Relaxed crystal structures

Zr5NiBi3 (P63/mcm), relaxed in r2SCAN+rVV10:
{"group": "P6_3/mcm", "cell": {"a": 8.745, "c": 5.859}, "sites": [["Zr", "6g", 0.2493, 0, 0.25], ["Ni", "2b", 0, 0, 0], ["Zr", "4d", "1/3", "2/3", 0], ["Bi", "6g", 0.6104, 0, 0.25]]}

Zr5SiBi3 (P63/mcm), relaxed in r2SCAN+rVV10:
{"group": "P6_3/mcm", "cell": {"a": 8.775, "c": 5.906}, "sites": [["Zr", "6g", 0.2559, 0, 0.25], ["Si", "2b", 0, 0, 0], ["Zr", "4d", "1/3", "2/3", 0], ["Bi", "6g", 0.6052, 0, 0.25]]}

Hf5SiBi3 (P63/mcm), relaxed in r2SCAN+rVV10:
{"group": "P6_3/mcm", "cell": {"a": 8.699, "c": 5.829}, "sites": [["Hf", "6g", 0.2576, 0, 0.25], ["Si", "2b", 0, 0, 0], ["Hf", "4d", "1/3", "2/3", 0], ["Bi", "6g", 0.6057, 0, 0.25]]}

Th5SiBi3 (P63/mcm), relaxed in r2SCAN+rVV10:
{"group": "P6_3/mcm", "cell": {"a": 9.625, "c": 6.569}, "sites": [["Th", "6g", 0.2553, 0, 0.25], ["Si", "2b", 0, 0, 0], ["Th", "4d", "1/3", "2/3", 0], ["Bi", "6g", 0.6091, 0, 0.25]]}

Pa5Bi3Sb (P63/mcm), relaxed in r2SCAN+rVV10:
{"group": "P6_3/mcm", "cell": {"a": 9.423, "c": 6.325}, "sites": [["Pa", "6g", 0.2865, 0, 0.25], ["Sb", "2b", 0, 0, 0], ["Pa", "4d", "1/3", "2/3", 0], ["Bi", "6g", 0.6228, 0, 0.25]]}

Th3Pa2SiBi3 (P63/mcm), relaxed in r2SCAN+rVV10:
{"group": "P6_3/mcm", "cell": {"a": 9.6, "c": 6.285}, "sites": [["Th", "6g", 0.2604, 0, 0.25], ["Si", "2b", 0, 0, 0], ["Pa", "4d", "1/3", "2/3", 0], ["Bi", "6g", 0.6098, 0, 0.25]]}

Th5Bi3Sb (P63/mcm), relaxed in r2SCAN+rVV10:
{"group": "P6_3/mcm", "cell": {"a": 9.745, "c": 6.613}, "sites": [["Th", "6g", 0.2776, 0, 0.25], ["Sb", "2b", 0, 0, 0], ["Th", "4d", "1/3", "2/3", 0], ["Bi", "6g", 0.6176, 0, 0.25]]}

Th5BBi3 (P63/mcm), relaxed in r2SCAN+rVV10:
{"group": "P6_3/mcm", "cell": {"a": 9.495, "c": 6.541}, "sites": [["Th", "6g", 0.2304, 0, 0.25], ["B", "2b", 0, 0, 0], ["Th", "4d", "1/3", "2/3", 0], ["Bi", "6g", 0.6033, 0, 0.25]]}

Th3Zr2BBi3 (P63/mcm), relaxed in r2SCAN+rVV10:
{"group": "P6_3/mcm", "cell": {"a": 9.199, "c": 6.262}, "sites": [["Th", "6g", 0.2364, 0, 0.25], ["B", "2b", 0, 0, 0], ["Zr", "4d", "1/3", "2/3", 0], ["Bi", "6g", 0.5952, 0, 0.25]]}
